Relaxed crystal structures

Cu2NiWO5 (P4/nmm), relaxed in r2SCAN+U:
{"group": "P4/nmm", "origin": 2, "cell": {"a": 5.506, "c": 8.163}, "sites": [["Cu", "4f", 0.75, 0.25, 0.1605], ["Ni", "2c", 0.25, 0.25, 0.255], ["W", "2c", 0.25, 0.25, 0.7073], ["O", "2c", 0.25, 0.25, 0.4945], ["O", "8j", 0.0109, 0.0109, 0.7944]]}

Cu2NiWO5 (C2/m), relaxed in r2SCAN+U:
{"group": "C2/m", "cell": {"a": 5.29, "b": 15.017, "c": 6.011, "beta": 106.35}, "sites": [["Ni", "4g", 0, 0.2008, 0], ["W", "4g", 0, 0.4018, 0], ["Cu", "4h", 0.5, 0.2028, 0.5], ["Cu", "4h", 0.5, 0.3834, 0.5], ["O", "4i", 0.4307, 0, 0.1803], ["O", "8j", 0.387, 0.1919, 0.1833], ["O", "8j", 0.3475, 0.3875, 0.1894]]}

Cu2NiWO5 (P-1), relaxed in r2SCAN+U:
{"group": "P-1", "cell": {"a": 5.922, "b": 5.004, "c": 8.106, "alpha": 93.71, "beta": 89.14, "gamma": 91.74}, "sites": [["W", "2i", 0.1669, 0.2355, -0.0139], ["Ni", "2i", 0.633, 0.2846, 0.2493], ["Cu", "2i", 0.2809, 0.5879, 0.3462], ["Cu", "1b", 0, 0, 0.5], ["Cu", "1f", 0.5, 0, 0.5], ["O", "2i", 0.0861, 0.9498, 0.1288], ["O", "2i", 0.8815, 0.4507, 0.1242], ["O", "2i", 0.3492, 0.3952, 0.1544], ["O", "2i", 0.6275, 0.918, 0.1435], ["O", "2i", 0.7582, 0.2041, 0.4616]]}

Cu2NiWO5 (P-1), relaxed in r2SCAN+U:
{"group": "P-1", "cell": {"a": 5.724, "b": 4.873, "c": 30.442, "alpha": 90.08, "beta": 95.16, "gamma": 90.29}, "sites": [["W", "2i", 0.2152, 0.2527, 0.0756], ["W", "2i", 0.8542, 0.7529, 0.0765], ["W", "2i", 0.2793, 0.249, 0.2264], ["W", "2i", 0.9242, 0.7613, 0.2291], ["Ni", "2i", 0.6584, 0.2506, 0], ["Ni", "2i", 0.7274, 0.259, 0.1518], ["Ni", "2i", 0.4114, 0.7525, 0.1523], ["Ni", "2i", 0.7868, 0.2755, 0.299], ["Cu", "2i", 0.444, 0.6338, 0.3139], ["Cu", "2i", 0.186, 1.0228, 0.3674], ["Cu", "2i", 0.6878, 1.0197, 0.3704], ["Cu", "2i", 0.9546, 0.5051, 0.4055], ["Cu", "2i", 0.4551, 0.4984, 0.4102], ["Cu", "2i", 0.2266, 0.9953, 0.4552], ["Cu", "2i", 0.7311, 0.9947, 0.4562], ["Cu", "1h", 0.5, 0.5, 0.5], ["Cu", "1g", 0, 0.5, 0.5], ["O", "2i", 0.6401, 0.5977, 0.0369], ["O", "2i", 0.3941, 0.0976, 0.0369], ["O", "2i", 0.9127, 0.0712, 0.0427], ["O", "2i", 0.1264, 0.5707, 0.0426], ["O", "2i", 0.1574, 0.9346, 0.1094], ["O", "2i", 0.9435, 0.4353, 0.1095], ["O", "2i", 0.4292, 0.4079, 0.1152], ["O", "2i", 0.6756, 0.9078, 0.1152], ["O", "2i", 0.7078, 0.6047, 0.1897], ["O", "2i", 0.4661, 0.1011, 0.1887], ["O", "2i", 0.9802, 0.0819, 0.1942], ["O", "2i", 0.194, 0.5772, 0.1951], ["O", "2i", 0.2213, 0.9461, 0.2613], ["O", "2i", 0.0157, 0.446, 0.2629], ["O", "2i", 0.4943, 0.4065, 0.2673], ["O", "2i", 0.7605, 0.9168, 0.2693], ["O", "2i", 0.9333, 0.2519, 0.3595], ["O", "2i", 0.4336, 0.7836, 0.3692], ["O", "2i", 0.9767, 0.7466, 0.4534], ["O", "2i", 0.48, 0.2382, 0.4554]]}

Cu2NiWO5 (P21/m), relaxed in r2SCAN+U:
{"group": "P2_1/m", "cell": {"a": 5.258, "b": 6.329, "c": 7.332, "beta": 93.77}, "sites": [["Ni", "2a", 0, 0, 0], ["W", "2e", 0.5205, 0.25, 0.2342], ["Cu", "2e", 0.6914, 0.75, 0.3415], ["Cu", "2e", 0.1662, 0.75, 0.346], ["O", "2e", 0.828, 0.25, 0.1407], ["O", "2e", 0.9085, 0.75, 0.1595], ["O", "2e", 0.5513, 0.25, 0.4853], ["O", "4f", 0.3397, 0.0277, 0.1612]]}

Cu2NiWO5 (C2), relaxed in r2SCAN+U:
{"group": "C2", "cell": {"a": 5.243, "b": 14.801, "c": 6.127, "beta": 107.5}, "sites": [["Ni", "2a", 0, 0.2, 0], ["Ni", "2a", 0, 0.4042, 0], ["W", "2a", 0, 0.5956, 0], ["W", "2a", 0, 0.8089, 0], ["Cu", "2b", 0, 0.4971, 0.5], ["Cu", "2b", 0, 0.9082, 0.5], ["Cu", "2b", 0, 0.1058, 0.5], ["Cu", "2b", 0, 0.3084, 0.5], ["O", "4c", 0.4315, 0.0099, 0.1954], ["O", "4c", 0.4003, 0.2042, 0.1606], ["O", "4c", 0.4023, 0.3895, 0.1928], ["O", "4c", 0.36, 0.6107, 0.1896], ["O", "4c", 0.3754, 0.8065, 0.1856]]}

Cu2NiWO5 (P-1), relaxed in r2SCAN+U:
{"group": "P-1", "cell": {"a": 5.69, "b": 4.957, "c": 14.897, "alpha": 93.86, "beta": 93.26, "gamma": 89.73}, "sites": [["W", "2i", 0.1963, 0.2782, 0.1506], ["W", "2i", 0.8397, 0.7835, 0.1573], ["Ni", "2i", 0.6564, 0.2526, 0.0007], ["Ni", "2i", 0.6911, 0.339, 0.309], ["Cu", "2i", 0.6925, 0.9589, 0.4266], ["Cu", "2i", 0.3415, 0.8031, 0.306], ["Cu", "2i", 0.2363, 0.1495, 0.4132], ["Cu", "1g", 0, 0.5, 0.5], ["Cu", "1h", 0.5, 0.5, 0.5], ["O", "2i", 0.6305, 0.6127, 0.0771], ["O", "2i", 0.3856, 0.1086, 0.0723], ["O", "2i", 0.903, 0.0859, 0.0878], ["O", "2i", 0.1191, 0.5864, 0.0869], ["O", "2i", 0.1396, -0.0224, 0.2238], ["O", "2i", 0.9258, 0.4862, 0.2263], ["O", "2i", 0.4083, 0.427, 0.2316], ["O", "2i", 0.6722, 0.9618, 0.2386], ["O", "2i", 0.9046, 0.236, 0.4123], ["O", "2i", 0.5428, 0.6375, 0.3903]]}

Cu2NiWO5 (P-1), relaxed in r2SCAN+U:
{"group": "P-1", "cell": {"a": 5.686, "b": 4.907, "c": 29.685, "alpha": 91.04, "beta": 91.06, "gamma": 89.69}, "sites": [["W", "2i", 0.1882, 0.2586, 0.0778], ["W", "2i", 0.8281, 0.7594, 0.0775], ["W", "2i", 0.2015, 0.2757, 0.2317], ["W", "2i", 0.8403, 0.7801, 0.2339], ["Ni", "2i", 0.6581, 0.25, 0], ["Ni", "2i", 0.6739, 0.2694, 0.1555], ["Ni", "2i", 0.3582, 0.7675, 0.1553], ["Ni", "2i", 0.6807, 0.3142, 0.3102], ["Cu", "2i", 0.677, 0.9117, 0.368], ["Cu", "2i", 0.3253, 0.778, 0.3099], ["Cu", "2i", 0.2085, 0.0894, 0.3669], ["Cu", "2i", 0.9571, 0.4627, 0.406], ["Cu", "2i", 0.477, 0.414, 0.405], ["Cu", "2i", 0.2487, 0.9748, 0.4516], ["Cu", "2i", 0.7492, 0.9702, 0.4554], ["Cu", "1h", 0.5, 0.5, 0.5], ["Cu", "1g", 0, 0.5, 0.5], ["O", "2i", 0.6267, 0.6012, 0.0377], ["O", "2i", 0.3813, 0.1007, 0.0376], ["O", "2i", 0.8966, 0.0737, 0.0436], ["O", "2i", 0.1121, 0.5732, 0.0436], ["O", "2i", 0.1196, 0.9445, 0.1117], ["O", "2i", 0.9041, 0.4451, 0.1119], ["O", "2i", 0.3895, 0.4171, 0.1176], ["O", "2i", 0.6358, 0.9174, 0.1179], ["O", "2i", 0.639, 0.6197, 0.194], ["O", "2i", 0.397, 0.1166, 0.192], ["O", "2i", 0.9125, 0.0927, 0.1994], ["O", "2i", 0.1272, 0.5944, 0.1993], ["O", "2i", 0.1349, 0.9645, 0.2679], ["O", "2i", 0.9226, 0.4715, 0.2689], ["O", "2i", 0.4067, 0.4162, 0.2716], ["O", "2i", 0.6664, 0.9464, 0.2752], ["O", "2i", 0.8871, 0.1997, 0.3621], ["O", "2i", 0.5177, 0.5983, 0.3525], ["O", "2i", 1.0029, 0.7283, 0.451], ["O", "2i", 0.497, 0.2166, 0.458]]}

Cu2NiWO5 (P-1), relaxed in r2SCAN+U:
{"group": "P-1", "cell": {"a": 5.853, "b": 5.058, "c": 8.322, "alpha": 88.18, "beta": 89.23, "gamma": 89.05}, "sites": [["W", "2i", 0.1789, 0.2499, -0.0037], ["Ni", "2i", 0.6562, 0.2386, 0.2485], ["Cu", "2i", 0.1931, 0.8437, 0.3255], ["Cu", "1g", 0, 0.5, 0.5], ["Cu", "1h", 0.5, 0.5, 0.5], ["O", "2i", 0.1029, 0.9401, 0.1223], ["O", "2i", 0.8949, 0.4227, 0.1178], ["O", "2i", 0.3862, 0.355, 0.1315], ["O", "2i", 0.6527, 0.8881, 0.1611], ["O", "2i", 0.7517, 0.2863, 0.4695]]}

NiWO4 (P21212), relaxed in r2SCAN+U:
{"group": "P2_12_12", "cell": {"a": 4.514, "b": 5.001, "c": 5.724}, "sites": [["Ni", "2a", 0, 0, 0.1054], ["W", "2b", 0, 0.5, 0.3592], ["O", "4c", 0.2351, 0.8157, 0.389], ["O", "4c", 0.2358, 0.3432, 0.1405]]}

Cu2NiWO5 (P-1), relaxed in r2SCAN+U:
{"group": "P-1", "cell": {"a": 5.974, "b": 5.081, "c": 27.847, "alpha": 89.09, "beta": 90.01, "gamma": 90.02}, "sites": [["W", "2i", 0.1736, 0.2423, 0.0791], ["W", "2i", 0.8283, 0.7429, 0.0787], ["W", "2i", 0.6279, 0.245, 0.2897], ["W", "2i", 0.1742, 0.2509, 0.4998], ["Ni", "2i", 0.6521, 0.2501, -0.0001], ["Ni", "2i", 0.1233, 0.2465, 0.2901], ["Ni", "2i", 0.3589, 0.7457, 0.2898], ["Ni", "2i", 0.8832, 0.7463, 0.2901], ["Cu", "2i", 0.1117, 0.9236, 0.186], ["Cu", "2i", 0.6151, 0.896, 0.1864], ["Cu", "2i", 0.3755, 0.4122, 0.186], ["Cu", "2i", 0.8911, 0.4206, 0.184], ["Cu", "2i", 0.1119, 0.5738, 0.3944], ["Cu", "2i", 0.6148, 0.5927, 0.3927], ["Cu", "2i", 0.3737, 0.0757, 0.3934], ["Cu", "2i", 0.8898, 0.0766, 0.3963], ["O", "2i", 0.633, 0.5902, 0.038], ["O", "2i", 0.3681, 0.0896, 0.0382], ["O", "2i", 0.8917, 0.0677, 0.0454], ["O", "2i", 0.1088, 0.5681, 0.0453], ["O", "2i", 0.0911, 0.9457, 0.1192], ["O", "2i", 0.9115, 0.4433, 0.1181], ["O", "2i", 0.3623, 0.3649, 0.1222], ["O", "2i", 0.6394, 0.857, 0.1226], ["O", "2i", 0.1204, 0.9199, 0.2513], ["O", "2i", 0.6211, 0.9331, 0.2517], ["O", "2i", 0.3911, 0.4053, 0.2515], ["O", "2i", 0.8544, 0.4024, 0.2497], ["O", "2i", 0.1206, 0.5732, 0.3289], ["O", "2i", 0.6206, 0.5595, 0.3274], ["O", "2i", 0.3913, 0.0865, 0.328], ["O", "2i", 0.8531, 0.0907, 0.3304], ["O", "2i", 0.0919, 0.5561, 0.4617], ["O", "2i", 0.9094, 0.058, 0.4626], ["O", "2i", 0.6376, 0.6296, 0.4564], ["O", "2i", 0.3628, 0.1229, 0.457]]}

Cu2NiWO5 (P-1), relaxed in r2SCAN+U:
{"group": "P-1", "cell": {"a": 6.004, "b": 6.463, "c": 6.648, "alpha": 76.35, "beta": 63.14, "gamma": 76.26}, "sites": [["Cu", "2i", 0.1215, 0.3273, 0.079], ["Cu", "2i", 0.3645, 0.6697, 0.9231], ["Ni", "2i", 0.1339, 0.2938, 0.5867], ["W", "2i", 0.3589, 0.7473, 0.4097], ["O", "2i", 0.0531, 0.6109, 0.6269], ["O", "2i", 0.231, 0.7684, 0.1962], ["O", "2i", 0.2502, -0.0005, 0.5007], ["O", "2i", 0.3135, 0.2241, 0.807], ["O", "2i", 0.4839, 0.3936, 0.3714]]}

Cu2NiTeO5 (P-1), relaxed in r2SCAN+U:
{"group": "P-1", "cell": {"a": 6.075, "b": 6.404, "c": 6.69, "alpha": 73.9, "beta": 62.24, "gamma": 75.94}, "sites": [["Cu", "2i", 0.1328, 0.3153, 0.0851], ["Cu", "2i", 0.3788, 0.6814, 0.9161], ["Ni", "2i", 0.1311, 0.2846, 0.5967], ["Te", "2i", 0.3603, 0.7401, 0.4023], ["O", "2i", 0.049, 0.611, 0.6253], ["O", "2i", 0.2244, 0.7856, 0.1856], ["O", "2i", 0.2574, 0.0001, 0.4939], ["O", "2i", 0.3046, 0.2105, 0.8133], ["O", "2i", 0.4783, 0.3993, 0.3703]]}

Cu2NiTeO5 (C2/m), relaxed in r2SCAN+U:
{"group": "C2/m", "cell": {"a": 5.289, "b": 15.065, "c": 6.088, "beta": 108.69}, "sites": [["Ni", "4g", 0, 0.1978, 0], ["Te", "4g", 0, 0.4013, 0], ["Cu", "4h", 0.5, 0.1978, 0.5], ["Cu", "4h", 0.5, 0.3874, 0.5], ["O", "4i", 0.4383, 0, 0.187], ["O", "8j", 0.4007, 0.1936, 0.1802], ["O", "8j", 0.3682, 0.392, 0.184]]}
